Relaxed structures from a DFT study of these cases:
- tricarbonyl(cycloheptatriene)molybdenum adsorbed on a full inhibitor layer of acetic acid (bound by AcOH + NH2* → C2H3O2* + NH3; 4.3 per nm²) on amorphous Si3N4 with 4.3 NH2 and 4.3 NH per nm²
- the reaction [C2H3O2]* + Mo(cht)(CO)3 → [C2H3O2]Mo(cht)(CO)2* + CO (Mo(cht)(CO)3 = tricarbonyl(cycloheptatriene)molybdenum) at a full inhibitor layer of acetic acid (bound by AcOH + NH2* → C2H3O2* + NH3; 4.3 per nm²) on amorphous Si3N4 with 4.3 NH2 and 4.3 NH per nm²
- tricarbonyl(cycloheptatriene)molybdenum adsorbed on a full inhibitor layer of acetic acid (bound by AcOH + NH2* → C2H3O2* + NH3; 4.3 per nm²), less one molecule per cell, on amorphous Si3N4 with 4.3 NH2 and 4.3 NH per nm²
- the reaction [C2H3O2]* + Mo(cht)(CO)3 → [C2H3O2]Mo(cht)(CO)2* + CO (Mo(cht)(CO)3 = tricarbonyl(cycloheptatriene)molybdenum) at a full inhibitor layer of acetic acid (bound by AcOH + NH2* → C2H3O2* + NH3; 4.3 per nm²), less one molecule per cell, on amorphous Si3N4 with 4.3 NH2 and 4.3 NH per nm²
- the reaction Mo(cht)(CO)3 → Mo(cht)(CO)2* + CO (Mo(cht)(CO)3 = tricarbonyl(cycloheptatriene)molybdenum) at a full inhibitor layer of acetic acid (bound by AcOH + NH2* → C2H3O2* + NH3; 4.3 per nm²), less one molecule per cell, on amorphous Si3N4 with 4.3 NH2 and 4.3 NH per nm²

They can include metastable forms and reference structures, such as a clean host or a free molecule. Learned potentials proposed many of the starting structures, and made any amorphous part.

A slab (C8H32N42O8Si31), relaxed in r2SCAN+rVV10 with the first 39 atoms held:
121
Lattice="10.7284 0 0 0.5929 10.8538 0 0 0 25" pbc="T T F"
H 2.188 4.547 6
H 5.754 2.33 6.18
H 10.494 4.261 6.169
H 3.997 7.335 6.398
H 6.981 8.052 6.418
H 3.483 2.948 6.589
H 6.258 10.457 6.727
H 5.228 4.859 6.786
Si 1.007 4.577 6.898
H 1.956 8.568 7.009
H 10.335 1.802 7.179
N 3.734 6.919 7.282
Si 5.192 1.868 7.478
N 3.711 2.662 7.536
N 8.811 6.255 7.483
H 2.967 10.382 7.474
N 5.474 0.144 7.553
H 8.732 0.884 7.606
H 11.187 8.916 7.608
N 0.959 6.191 7.706
Si 7.428 7.49 7.714
N 8.138 0.096 7.828
Si 4.791 5.75 7.882
Si 2.231 7.385 7.867
N 10.335 8.554 8.019
N 1.193 3.546 8.275
Si 10.277 6.88 8.401
N 3.258 10.443 8.433
Si 10.619 2.415 8.501
N 6.178 6.616 8.522
Si 6.697 0.455 8.707
N 6.376 2.136 8.839
Si 2.889 3.427 8.774
Si 9.291 9.658 8.783
Si 8.696 4.95 8.914
N 7.897 8.588 8.904
N 9.094 3.269 8.985
N 3.942 4.813 9.137
N 2.371 7.853 9.543
Si 2.258 0.795 9.616
N 0.538 1.141 9.565
Si 3.483 9.26 9.634
Si 7.492 3.034 9.84
N 9.798 5.961 9.786
N 7.271 4.742 9.883
N 3.079 2.265 9.995
N 4.979 8.635 10.023
Si 6.637 8.918 10.035
Si 6.421 6.197 10.212
N 7.106 10.529 10.34
N 9.644 10.519 10.316
Si 3.934 5.091 10.829
N 3.413 10.558 10.809
Si 10.518 0.275 10.905
Si 1.966 7.069 11.104
N 7.049 7.583 11.08
N 5.012 6.29 11.241
N 2.306 5.341 11.279
Si 10.041 5.739 11.445
N 7.752 2.481 11.474
Si 8.425 10.316 11.511
Si 3.666 2.454 11.611
N 4.659 3.796 11.635
Si 4.699 7.941 11.636
N 0.956 9.69 11.621
N 11.109 7.056 11.738
N 10.526 4.098 11.798
N 3.032 7.996 12.146
N 4.742 1.257 12.178
N 10.483 1.37 12.277
Si 9.4 2.769 12.333
Si 1.438 4.228 12.315
Si 4.373 10.706 12.256
Si 10.64 8.566 12.427
N 8.958 8.846 12.369
Si 6.444 1.72 12.5
N 8.722 6 12.502
Si 7.942 7.484 12.499
N 2.229 2.703 12.57
H 4.901 4.103 12.574
N 5.265 9.279 12.604
Si 2.134 9.363 12.845
N 7.362 0.353 12.877
Si 1.275 1.394 13.197
N 2.931 10.84 13.313
H 8.719 5.454 13.359
H 5.656 9.18 13.53
O 6.207 2.745 13.828
O 1.295 4.95 13.85
H 7.935 10.736 13.768
N 8.959 3.079 13.939
O 7.005 7.571 13.894
N 0.864 8.787 13.877
H 8.107 3.55 14.187
O 3.488 5.176 14.247
H 9.685 3.197 14.63
C 2.331 5.331 14.592
H 0.965 8.077 14.587
O 0.773 1.834 14.708
C 5.749 2.219 14.987
C 6.896 6.741 14.955
O 5.543 1.032 15.121
O 7.631 5.802 15.147
H 4.837 6.756 15.332
H 4.774 3.958 15.686
H 3.17 0.881 15.794
C 5.744 7.115 15.83
C 1.373 2.023 15.91
C 1.938 5.96 15.895
H 5.672 8.196 15.948
C 5.535 3.255 16.037
H 0.866 6.132 15.955
H 2.496 6.887 16.035
H 6.45 3.834 16.179
H 2.347 10.803 16.228
C 2.25 0.908 16.383
O 1.141 3.026 16.534
H 2.214 5.274 16.697
H 5.833 6.623 16.795
H 5.225 2.785 16.966
H 2.491 1.062 17.431

A slab (C8H32N42O8Si31), relaxed in r2SCAN+rVV10 with the first 39 atoms held:
121
Lattice="10.7284 0 0 0.5929 10.8538 0 0 0 25" pbc="T T F"
H 2.188 4.547 6
H 5.754 2.33 6.18
H 10.494 4.261 6.169
H 3.997 7.335 6.398
H 6.981 8.052 6.418
H 3.483 2.948 6.589
H 6.258 10.457 6.727
H 5.228 4.859 6.786
Si 1.007 4.577 6.898
H 1.956 8.568 7.009
H 10.335 1.802 7.179
N 3.734 6.919 7.282
Si 5.192 1.868 7.478
N 3.711 2.662 7.536
N 8.811 6.255 7.483
H 2.967 10.382 7.474
N 5.474 0.144 7.553
H 8.732 0.884 7.606
H 11.187 8.916 7.608
N 0.959 6.191 7.706
Si 7.428 7.49 7.714
N 8.138 0.096 7.828
Si 4.791 5.75 7.882
Si 2.231 7.385 7.867
N 10.335 8.554 8.019
N 1.193 3.546 8.275
Si 10.277 6.88 8.401
N 3.258 10.443 8.433
Si 10.619 2.415 8.501
N 6.178 6.616 8.522
Si 6.697 0.455 8.707
N 6.376 2.136 8.839
Si 2.889 3.427 8.774
Si 9.291 9.658 8.783
Si 8.696 4.95 8.914
N 7.897 8.588 8.904
N 9.094 3.269 8.985
N 3.942 4.813 9.137
N 2.371 7.853 9.543
Si 2.26 0.795 9.617
N 0.539 1.142 9.569
Si 3.482 9.262 9.636
Si 7.492 3.035 9.837
N 9.797 5.961 9.787
N 7.27 4.742 9.882
N 3.085 2.262 9.991
N 4.978 8.637 10.027
Si 6.637 8.917 10.035
Si 6.419 6.197 10.211
N 7.105 10.528 10.34
N 9.644 10.517 10.318
Si 3.933 5.091 10.829
N 3.411 10.559 10.813
Si 10.519 0.272 10.907
Si 1.963 7.07 11.103
N 7.055 7.579 11.076
N 5.011 6.291 11.24
N 2.301 5.341 11.27
Si 10.038 5.739 11.445
N 7.756 2.482 11.467
Si 8.423 10.317 11.512
Si 3.672 2.451 11.607
N 4.66 3.796 11.631
Si 4.692 7.94 11.639
N 0.954 9.686 11.626
N 11.108 7.052 11.746
N 10.52 4.102 11.81
N 3.027 7.996 12.146
N 4.745 1.255 12.182
N 10.488 1.366 12.282
Si 9.398 2.759 12.323
Si 1.44 4.225 12.303
Si 4.374 10.706 12.264
Si 10.638 8.564 12.432
N 8.957 8.846 12.375
Si 6.445 1.728 12.507
N 2.223 2.701 12.545
N 8.716 5.994 12.504
Si 7.941 7.483 12.496
H 4.902 4.099 12.571
N 5.263 9.276 12.609
N 7.361 0.355 12.874
Si 2.132 9.363 12.851
Si 1.289 1.397 13.192
N 2.93 10.838 13.32
H 8.765 5.497 13.387
H 5.641 9.171 13.539
O 6.201 2.771 13.811
H 7.948 10.757 13.774
N 8.946 3.023 13.936
O 1.341 4.901 13.87
O 6.998 7.554 13.89
N 0.864 8.781 13.881
O 3.542 5.275 14.137
H 8.165 3.599 14.203
C 2.407 5.298 14.567
H 0.974 8.071 14.59
O 0.747 1.786 14.732
H 9.651 2.948 14.65
C 5.837 2.252 15.012
C 6.968 6.774 14.99
O 5.728 1.063 15.195
O 7.774 5.902 15.22
H 4.894 6.866 15.326
O 2.671 2.458 15.697
H 4.923 4.049 15.651
C 1.491 2.226 15.767
C 5.809 7.125 15.866
C 5.635 3.317 16.037
C 2.064 5.766 15.953
H 0.99 5.869 16.096
H 5.796 8.199 16.064
H 6.58 3.84 16.203
H 2.57 6.71 16.157
H 2.455 5.026 16.655
H 10.648 3.206 16.82
H 5.856 6.564 16.796
C 0.648 2.409 16.995
H 5.265 2.876 16.957
H 0.081 1.499 17.194
H 1.272 2.666 17.846

A slab (C8H32N42O8Si31), relaxed in r2SCAN+rVV10 with the first 39 atoms held:
121
Lattice="10.7284 0 0 0.5929 10.8538 0 0 0 25" pbc="T T F"
H 2.188 4.547 6
H 5.754 2.33 6.18
H 10.494 4.261 6.169
H 3.997 7.335 6.398
H 6.981 8.052 6.418
H 3.483 2.948 6.589
H 6.258 10.457 6.727
H 5.228 4.859 6.786
Si 1.007 4.577 6.898
H 1.956 8.568 7.009
H 10.335 1.802 7.179
N 3.734 6.919 7.282
Si 5.192 1.868 7.478
N 3.711 2.662 7.536
N 8.811 6.255 7.483
H 2.967 10.382 7.474
N 5.474 0.144 7.553
H 8.732 0.884 7.606
H 11.187 8.916 7.608
N 0.959 6.191 7.706
Si 7.428 7.49 7.714
N 8.138 0.096 7.828
Si 4.791 5.75 7.882
Si 2.231 7.385 7.867
N 10.335 8.554 8.019
N 1.193 3.546 8.275
Si 10.277 6.88 8.401
N 3.258 10.443 8.433
Si 10.619 2.415 8.501
N 6.178 6.616 8.522
Si 6.697 0.455 8.707
N 6.376 2.136 8.839
Si 2.889 3.427 8.774
Si 9.291 9.658 8.783
Si 8.696 4.95 8.914
N 7.897 8.588 8.904
N 9.094 3.269 8.985
N 3.942 4.813 9.137
N 2.371 7.853 9.543
Si 2.259 0.795 9.617
N 0.539 1.139 9.563
Si 3.483 9.261 9.635
Si 7.492 3.035 9.838
N 9.797 5.961 9.787
N 7.27 4.742 9.881
N 3.08 2.264 9.996
N 4.977 8.635 10.025
Si 6.636 8.918 10.034
Si 6.42 6.197 10.211
N 7.103 10.53 10.34
N 9.643 10.517 10.314
Si 3.936 5.089 10.829
N 3.415 10.56 10.812
Si 10.518 0.271 10.9
Si 1.966 7.07 11.104
N 7.05 7.582 11.077
N 5.012 6.289 11.241
N 2.308 5.341 11.28
Si 10.041 5.74 11.445
N 7.755 2.485 11.468
Si 8.423 10.317 11.51
Si 3.667 2.452 11.612
N 4.661 3.794 11.634
Si 4.697 7.94 11.638
N 0.958 9.687 11.617
N 11.11 7.054 11.741
N 10.526 4.104 11.812
N 3.03 7.994 12.149
N 4.74 1.259 12.198
N 10.481 1.365 12.27
Si 9.399 2.763 12.334
Si 1.442 4.23 12.317
Si 4.371 10.706 12.262
Si 10.638 8.567 12.424
N 8.958 8.848 12.367
Si 6.448 1.728 12.506
N 8.718 5.998 12.502
Si 7.942 7.487 12.495
N 2.226 2.701 12.567
H 4.903 4.1 12.574
N 5.261 9.278 12.607
Si 2.13 9.362 12.849
N 7.355 0.351 12.872
Si 1.268 1.392 13.192
N 2.927 10.839 13.32
H 8.769 5.505 13.388
H 5.679 9.182 13.52
O 6.222 2.771 13.818
H 7.98 10.771 13.78
N 8.945 3.038 13.942
O 1.345 4.932 13.867
O 6.997 7.569 13.885
N 0.856 8.788 13.873
H 8.175 3.643 14.17
O 3.551 5.122 14.241
C 2.401 5.27 14.608
H 0.942 8.092 14.598
O 0.718 1.818 14.696
H 9.642 3.008 14.673
C 5.973 2.255 15.043
C 6.973 6.793 14.99
H 3.298 2.508 15.145
O 5.806 1.071 15.228
O 7.772 5.914 15.205
H 4.903 6.914 15.364
H 2.956 0.944 15.843
C 1.306 2.306 15.816
H 5.243 4.098 15.803
C 2.03 5.849 15.942
C 5.833 7.158 15.886
C 2.763 2.011 15.958
H 2.332 6.9 15.964
C 5.938 3.309 16.099
H 0.966 5.756 16.144
H 5.839 8.231 16.085
H 6.923 3.772 16.184
O 0.643 2.932 16.599
H 2.595 5.337 16.721
H 5.89 6.599 16.815
H 3.125 2.37 16.917
H 5.651 2.869 17.05

A slab (C18H40MoN42O11Si31), relaxed in r2SCAN+rVV10 with the first 39 atoms held:
143
Lattice="10.7284 0 0 0.5929 10.8538 0 0 0 27.5" pbc="T T F"
H 2.188 4.547 6
H 5.754 2.33 6.18
H 10.494 4.261 6.169
H 3.997 7.335 6.398
H 6.981 8.052 6.417
H 3.483 2.948 6.589
H 6.258 10.457 6.727
H 5.228 4.859 6.786
Si 1.007 4.577 6.898
H 1.956 8.568 7.009
H 10.335 1.802 7.178
N 3.734 6.919 7.282
Si 5.192 1.868 7.478
N 3.711 2.662 7.536
N 8.811 6.255 7.483
H 2.967 10.382 7.474
N 5.474 0.144 7.553
H 8.732 0.884 7.605
H 11.187 8.916 7.608
N 0.959 6.191 7.706
Si 7.428 7.49 7.714
N 8.138 0.096 7.828
Si 4.791 5.75 7.882
Si 2.231 7.385 7.867
N 10.335 8.554 8.019
N 1.193 3.546 8.275
Si 10.277 6.88 8.401
N 3.258 10.443 8.433
Si 10.619 2.415 8.501
N 6.178 6.616 8.522
Si 6.697 0.455 8.707
N 6.376 2.136 8.839
Si 2.889 3.427 8.774
Si 9.291 9.658 8.783
Si 8.696 4.95 8.914
N 7.897 8.588 8.904
N 9.094 3.269 8.985
N 3.942 4.813 9.137
N 2.371 7.853 9.543
Si 2.249 0.792 9.616
N 0.53 1.138 9.576
Si 3.476 9.265 9.638
Si 7.49 3.034 9.844
N 9.803 5.961 9.791
N 7.271 4.743 9.885
N 3.088 2.251 9.975
N 4.97 8.646 10.043
Si 6.632 8.913 10.03
Si 6.418 6.198 10.213
N 7.107 10.523 10.33
N 9.654 10.501 10.323
Si 3.942 5.088 10.828
N 3.38 10.554 10.819
Si 10.513 0.278 10.93
Si 1.964 7.068 11.104
N 7.051 7.581 11.07
N 5.007 6.297 11.242
N 2.307 5.344 11.251
N 7.754 2.477 11.475
Si 10.04 5.742 11.455
Si 8.421 10.305 11.502
Si 3.68 2.447 11.581
N 4.686 3.782 11.603
Si 4.685 7.945 11.652
N 0.919 9.707 11.724
N 10.538 4.114 11.828
N 11.111 7.057 11.755
N 4.731 1.245 12.169
N 3.011 7.993 12.167
N 10.475 1.384 12.288
Si 9.399 2.785 12.343
Si 1.463 4.233 12.302
Si 4.346 10.705 12.271
N 8.942 8.832 12.376
Si 6.433 1.711 12.492
N 2.238 2.698 12.517
N 8.722 6.003 12.512
Si 7.916 7.471 12.502
Si 10.617 8.546 12.462
H 4.9 4.085 12.553
N 5.246 9.281 12.627
N 7.359 0.346 12.862
Si 2.122 9.352 12.905
Si 1.279 1.422 13.191
H 8.653 5.402 13.328
N 2.903 10.846 13.331
H 5.526 9.168 13.593
H 7.744 10.665 13.693
O 1.462 4.937 13.848
O 6.228 2.686 13.853
N 8.948 3.139 13.935
O 6.966 7.569 13.873
O 3.704 5.066 14.012
N 0.864 8.661 13.976
H 8.046 3.507 14.185
H 1.087 7.741 14.352
C 2.602 5.23 14.5
H 9.654 3.297 14.639
O 0.782 1.96 14.672
H 8.724 9.231 14.705
H 8.778 0.656 14.841
H 3.383 2.653 14.945
C 6.775 6.731 14.924
C 5.961 2.061 15.037
O 5.698 0.883 15.092
O 7.393 5.703 15.064
H 4.773 7.271 15.315
C 8.873 0.07 15.749
C 1.432 2.497 15.736
C 8.972 9.582 15.701
H 3.096 1.165 15.83
C 2.891 2.236 15.827
H 2.508 6.882 15.799
C 5.728 7.256 15.845
C 2.375 5.795 15.853
H 5.547 3.916 15.994
H 5.95 8.286 16.129
C 6.068 2.981 16.201
H 1.381 5.584 16.228
O 3.592 9.85 16.337
H 7.12 3.235 16.351
H 8.653 7.628 16.431
Mo 0.529 9.471 16.377
C 2.416 9.816 16.375
O 0.797 3.149 16.526
H 3.126 5.426 16.549
H 9.932 1.696 16.569
H 3.282 2.699 16.728
H 5.644 6.627 16.727
C 8.932 8.639 16.702
C 9.596 0.69 16.777
H 5.689 2.492 17.093
C 9.108 4.49 17.475
C 1.189 8.007 17.466
O 9.686 5.449 17.595
C 10.074 0.115 17.983
C 9.028 8.981 18.166
O 1.546 7.247 18.272
C 10.348 9.677 18.437
H 0.076 0.7 18.53
H 8.175 9.599 18.477
H 8.995 8.06 18.749
H 10.878 9.351 19.325

A slab (C17H40MoN42O10Si31), relaxed in r2SCAN+rVV10 with the first 39 atoms held:
141
Lattice="10.7284 0 0 0.5929 10.8538 0 0 0 27.5" pbc="T T F"
H 2.188 4.547 6
H 5.754 2.33 6.18
H 10.494 4.261 6.169
H 3.997 7.335 6.398
H 6.981 8.052 6.417
H 3.483 2.948 6.589
H 6.258 10.457 6.727
H 5.228 4.859 6.786
Si 1.007 4.577 6.898
H 1.956 8.568 7.009
H 10.335 1.802 7.178
N 3.734 6.919 7.282
Si 5.192 1.868 7.478
N 3.711 2.662 7.536
N 8.811 6.255 7.483
H 2.967 10.382 7.474
N 5.474 0.144 7.553
H 8.732 0.884 7.605
H 11.187 8.916 7.608
N 0.959 6.191 7.706
Si 7.428 7.49 7.714
N 8.138 0.096 7.828
Si 4.791 5.75 7.882
Si 2.231 7.385 7.867
N 10.335 8.554 8.019
N 1.193 3.546 8.275
Si 10.277 6.88 8.401
N 3.258 10.443 8.433
Si 10.619 2.415 8.501
N 6.178 6.616 8.522
Si 6.697 0.455 8.707
N 6.376 2.136 8.839
Si 2.889 3.427 8.774
Si 9.291 9.658 8.783
Si 8.696 4.95 8.914
N 7.897 8.588 8.904
N 9.094 3.269 8.985
N 3.942 4.813 9.137
N 2.371 7.853 9.543
Si 2.249 0.792 9.616
N 0.53 1.138 9.575
Si 3.476 9.265 9.638
Si 7.49 3.034 9.844
N 9.803 5.96 9.791
N 7.271 4.743 9.885
N 3.087 2.251 9.976
N 4.97 8.646 10.042
Si 6.631 8.914 10.03
Si 6.418 6.198 10.212
N 7.106 10.524 10.33
N 9.653 10.502 10.323
Si 3.942 5.087 10.828
N 3.381 10.555 10.819
Si 10.513 0.278 10.929
Si 1.965 7.067 11.103
N 7.051 7.581 11.068
N 5.008 6.296 11.242
N 2.307 5.343 11.251
N 7.755 2.476 11.475
Si 10.04 5.741 11.455
Si 8.42 10.307 11.502
Si 3.679 2.447 11.583
N 4.687 3.781 11.602
Si 4.685 7.945 11.652
N 0.919 9.707 11.722
N 10.539 4.115 11.832
N 11.111 7.057 11.753
N 4.73 1.245 12.173
N 3.011 7.993 12.167
N 10.476 1.384 12.287
Si 9.4 2.784 12.344
Si 1.464 4.234 12.305
Si 4.345 10.705 12.272
N 8.942 8.834 12.375
Si 6.432 1.713 12.493
N 2.237 2.697 12.52
N 8.723 6.005 12.511
Si 7.915 7.472 12.5
Si 10.616 8.546 12.459
H 4.9 4.084 12.552
N 5.246 9.281 12.626
N 7.356 0.347 12.864
Si 2.122 9.351 12.904
Si 1.279 1.421 13.194
H 8.654 5.41 13.332
N 2.902 10.845 13.333
H 5.527 9.167 13.592
H 7.741 10.664 13.694
O 6.229 2.694 13.851
N 8.946 3.128 13.939
O 1.469 4.937 13.851
O 6.965 7.571 13.87
O 3.712 5.058 14.009
N 0.862 8.658 13.974
H 8.057 3.537 14.169
H 1.087 7.737 14.345
C 2.612 5.218 14.504
H 9.657 3.311 14.633
O 0.775 1.951 14.673
H 8.719 9.211 14.708
H 8.766 0.639 14.848
C 6.765 6.725 14.914
C 5.976 2.081 15.041
H 3.371 2.644 14.97
O 7.377 5.694 15.047
O 5.711 0.904 15.111
H 4.765 7.276 15.303
C 1.412 2.492 15.746
C 8.964 9.562 15.704
C 8.863 0.052 15.754
C 2.872 2.23 15.849
H 2.467 6.858 15.815
C 5.719 7.251 15.835
H 3.074 1.158 15.852
C 2.39 5.766 15.864
H 5.54 3.932 15.996
H 5.947 8.277 16.128
C 6.09 3.012 16.198
H 7.138 3.298 16.319
H 1.413 5.506 16.256
O 3.58 9.821 16.346
H 8.645 7.609 16.442
Mo 11.242 9.446 16.379
C 2.404 9.783 16.384
O 0.765 3.141 16.528
H 3.171 5.428 16.541
H 9.926 1.675 16.572
H 5.629 6.616 16.713
C 8.921 8.622 16.709
C 9.588 0.67 16.782
H 3.259 2.691 16.753
H 5.74 2.521 17.101
C 1.113 7.951 17.46
C 10.07 0.091 17.985
C 9.007 8.976 18.171
O 1.412 7.162 18.262
C 10.334 9.656 18.442
H 0.075 0.673 18.531
H 8.16 9.609 18.469
H 8.955 8.063 18.764
H 10.862 9.328 19.33

A slab (C8H32N42O8Si31), relaxed in r2SCAN+rVV10 with the first 39 atoms held:
121
Lattice="10.7284 0 0 0.5929 10.8538 0 0 0 25" pbc="T T F"
H 2.188 4.547 6
H 5.754 2.33 6.18
H 10.494 4.261 6.169
H 3.997 7.335 6.398
H 6.981 8.052 6.418
H 3.483 2.948 6.589
H 6.258 10.457 6.727
H 5.228 4.859 6.786
Si 1.007 4.577 6.898
H 1.956 8.568 7.009
H 10.335 1.802 7.179
N 3.734 6.919 7.282
Si 5.192 1.868 7.478
N 3.711 2.662 7.536
N 8.811 6.255 7.483
H 2.967 10.382 7.474
N 5.474 0.144 7.553
H 8.732 0.884 7.606
H 11.187 8.916 7.608
N 0.959 6.191 7.706
Si 7.428 7.49 7.714
N 8.138 0.096 7.828
Si 4.791 5.75 7.882
Si 2.231 7.385 7.867
N 10.335 8.554 8.019
N 1.193 3.546 8.275
Si 10.277 6.88 8.401
N 3.258 10.443 8.433
Si 10.619 2.415 8.501
N 6.178 6.616 8.522
Si 6.697 0.455 8.707
N 6.376 2.136 8.839
Si 2.889 3.427 8.774
Si 9.291 9.658 8.783
Si 8.696 4.95 8.914
N 7.897 8.588 8.904
N 9.094 3.269 8.985
N 3.942 4.813 9.137
N 2.371 7.853 9.543
Si 2.26 0.795 9.617
N 0.539 1.143 9.569
Si 3.482 9.262 9.636
Si 7.491 3.034 9.838
N 9.797 5.961 9.787
N 7.27 4.742 9.882
N 3.087 2.261 9.99
N 4.978 8.637 10.029
Si 6.637 8.917 10.036
Si 6.419 6.197 10.212
N 7.106 10.528 10.34
N 9.645 10.519 10.317
Si 3.933 5.091 10.829
N 3.413 10.559 10.813
Si 10.52 0.272 10.907
Si 1.963 7.07 11.103
N 7.054 7.579 11.077
N 5.01 6.291 11.239
N 2.3 5.34 11.271
Si 10.037 5.739 11.445
N 7.756 2.482 11.468
Si 8.424 10.318 11.512
Si 3.672 2.451 11.608
N 4.66 3.796 11.63
Si 4.692 7.94 11.639
N 0.955 9.686 11.624
N 11.108 7.051 11.746
N 10.518 4.102 11.81
N 3.027 7.995 12.147
N 4.744 1.256 12.186
N 10.487 1.365 12.284
Si 9.398 2.757 12.325
Si 1.438 4.224 12.302
Si 4.373 10.706 12.264
Si 10.638 8.565 12.431
N 8.957 8.847 12.373
Si 6.446 1.728 12.509
N 2.22 2.7 12.542
N 8.715 5.995 12.503
Si 7.942 7.485 12.496
H 4.905 4.097 12.571
N 5.264 9.275 12.609
N 7.36 0.355 12.875
Si 2.131 9.362 12.851
Si 1.29 1.395 13.192
N 2.93 10.837 13.321
H 8.774 5.506 13.391
H 5.631 9.169 13.544
O 6.202 2.774 13.811
H 7.949 10.757 13.775
N 8.946 3.014 13.94
O 1.341 4.903 13.868
O 7.001 7.555 13.893
N 0.861 8.781 13.88
O 3.541 5.278 14.14
H 8.179 3.606 14.205
C 2.403 5.309 14.563
H 0.963 8.076 14.594
O 0.758 1.788 14.736
H 9.649 2.923 14.655
C 5.852 2.256 15.017
C 6.99 6.779 14.995
O 5.748 1.067 15.201
O 7.818 5.928 15.226
H 4.925 6.721 15.356
O 2.717 2.433 15.647
C 1.535 2.223 15.749
H 4.925 4.039 15.672
C 2.054 5.799 15.94
C 5.819 7.091 15.869
C 5.66 3.322 16.042
H 5.714 8.169 16.003
H 0.983 5.943 16.064
H 2.593 6.724 16.148
H 6.6 3.861 16.184
H 2.403 5.049 16.654
H 10.732 3.233 16.832
H 5.92 6.591 16.828
C 0.729 2.431 16.998
H 5.321 2.879 16.974
H 0.161 1.53 17.229
H 1.382 2.695 17.824

A slab (C18H40MoN42O11Si31), relaxed in r2SCAN+rVV10 with the first 39 atoms held:
143
Lattice="10.7284 0 0 0.5929 10.8538 0 0 0 27.5" pbc="T T F"
H 2.188 4.547 6
H 5.754 2.33 6.18
H 10.494 4.261 6.169
H 3.997 7.335 6.398
H 6.981 8.052 6.417
H 3.483 2.948 6.589
H 6.258 10.457 6.727
H 5.228 4.859 6.786
Si 1.007 4.577 6.898
H 1.956 8.568 7.009
H 10.335 1.802 7.178
N 3.734 6.919 7.282
Si 5.192 1.868 7.478
N 3.711 2.662 7.536
N 8.811 6.255 7.483
H 2.967 10.382 7.474
N 5.474 0.144 7.553
H 8.732 0.884 7.605
H 11.187 8.916 7.608
N 0.959 6.191 7.706
Si 7.428 7.49 7.714
N 8.138 0.096 7.828
Si 4.791 5.75 7.882
Si 2.231 7.385 7.867
N 10.335 8.554 8.019
N 1.193 3.546 8.275
Si 10.277 6.88 8.401
N 3.258 10.443 8.433
Si 10.619 2.415 8.501
N 6.178 6.616 8.522
Si 6.697 0.455 8.707
N 6.376 2.136 8.839
Si 2.889 3.427 8.774
Si 9.291 9.658 8.783
Si 8.696 4.95 8.914
N 7.897 8.588 8.904
N 9.094 3.269 8.985
N 3.942 4.813 9.137
N 2.371 7.853 9.543
Si 2.258 0.794 9.617
N 0.535 1.142 9.575
Si 3.481 9.263 9.638
Si 7.495 3.034 9.831
N 9.802 5.957 9.784
N 7.27 4.74 9.882
N 3.088 2.258 9.986
N 4.977 8.641 10.042
Si 6.638 8.912 10.037
Si 6.416 6.194 10.212
N 7.102 10.527 10.34
N 9.641 10.517 10.325
Si 3.925 5.095 10.827
N 3.414 10.561 10.811
Si 10.521 0.267 10.917
Si 1.956 7.076 11.108
N 7.062 7.573 11.068
N 5.007 6.293 11.241
N 2.292 5.344 11.267
Si 10.038 5.74 11.441
N 7.765 2.472 11.458
Si 8.417 10.322 11.517
Si 3.665 2.451 11.605
N 4.657 3.795 11.617
Si 4.682 7.941 11.649
N 0.954 9.678 11.626
N 11.099 7.058 11.75
N 10.514 4.101 11.818
N 4.741 1.258 12.193
N 3.019 7.996 12.157
N 10.487 1.358 12.3
Si 9.404 2.752 12.331
Si 1.437 4.226 12.307
Si 4.371 10.701 12.265
Si 10.627 8.569 12.443
N 8.941 8.853 12.393
Si 6.444 1.734 12.477
N 2.216 2.7 12.534
N 8.711 5.989 12.489
Si 7.934 7.478 12.494
H 4.894 4.104 12.556
N 5.272 9.269 12.626
N 7.356 0.372 12.884
Si 2.123 9.364 12.87
Si 1.298 1.395 13.206
N 2.933 10.835 13.317
H 8.819 5.561 13.403
H 5.486 9.13 13.607
O 6.197 2.848 13.742
H 7.827 10.708 13.742
O 1.343 4.912 13.868
O 6.993 7.48 13.89
N 0.84 8.81 13.889
N 8.952 2.976 13.965
O 3.551 5.247 14.071
H 8.345 3.741 14.218
C 2.428 5.322 14.531
H 9.722 2.897 14.616
H 0.912 8.198 14.689
O 0.805 1.802 14.757
C 5.894 2.445 14.964
C 7.029 6.659 14.963
O 5.829 1.241 15.216
O 7.932 5.877 15.177
H 4.945 6.616 15.265
H 9.342 10.81 15.354
O 2.854 2.337 15.529
H 5.035 4.282 15.487
C 1.671 2.22 15.721
C 5.845 6.863 15.833
H 8.429 8.702 15.824
C 5.689 3.536 15.939
C 2.134 5.87 15.893
H 2.636 6.832 16.017
H 6.653 4.013 16.139
H 1.068 5.98 16.074
H 5.784 7.916 16.1
C 8.895 10.685 16.337
O 3.968 9.452 16.406
H 8.581 1.921 16.587
H 2.56 5.185 16.632
C 8.389 9.418 16.64
C 4.992 9.971 16.637
H 5.909 6.251 16.728
H 0.285 3.383 16.829
H 5.26 3.147 16.857
C 0.961 2.539 16.998
Mo 6.002 0.133 17.069
C 8.226 1.04 17.111
H 0.348 1.691 17.305
C 1.02 9.1 17.29
H 1.681 2.779 17.774
H 7.213 8.106 17.83
C 7.678 9.083 17.815
O 1.127 10.019 17.933
C 4.58 1.036 18.029
C 7.658 1.252 18.371
O 3.741 1.546 18.655
H 7.572 2.29 18.678
C 6.996 0.266 19.137
C 8.033 9.677 19.159
H 9.098 9.566 19.406
H 7.463 9.155 19.926
H 6.454 0.626 20.004
